Relaxed crystal structures

K4ZnF6 (R-3c), relaxed in r2SCAN:
{"group": "R-3c", "cell": {"a": 10.002, "c": 12.534}, "sites": [["K", "6a", 0, 0, 0.25], ["K", "18e", 0.3659, 0, 0.25], ["Zn", "6b", 0, 0, 0], ["F", "36f", 0.0238, 0.1781, 0.4049]]}

Ba3AlP3 (Cmce), relaxed in r2SCAN:
{"group": "Cmce", "cell": {"a": 19.424, "b": 6.786, "c": 13.038}, "sites": [["Ba", "8f", 0, 0.1623, 0.1553], ["Ba", "16g", 0.176, 0.185, 0.8699], ["Al", "8d", 0.4184, 0, 0], ["P", "8f", 0, 0.2015, 0.4079], ["P", "16g", 0.1548, 0.1854, 0.6165]]}

CdZn4Se4S (I-4), relaxed in r2SCAN:
{"group": "I-4", "cell": {"a": 9.003, "c": 5.704}, "sites": [["Cd", "2a", 0, 0, 0], ["Zn", "8g", 0.1902, 0.4041, 0.0097], ["Se", "8g", 0.2125, 0.8925, 0.2675], ["S", "2c", 0, 0.5, 0.25]]}
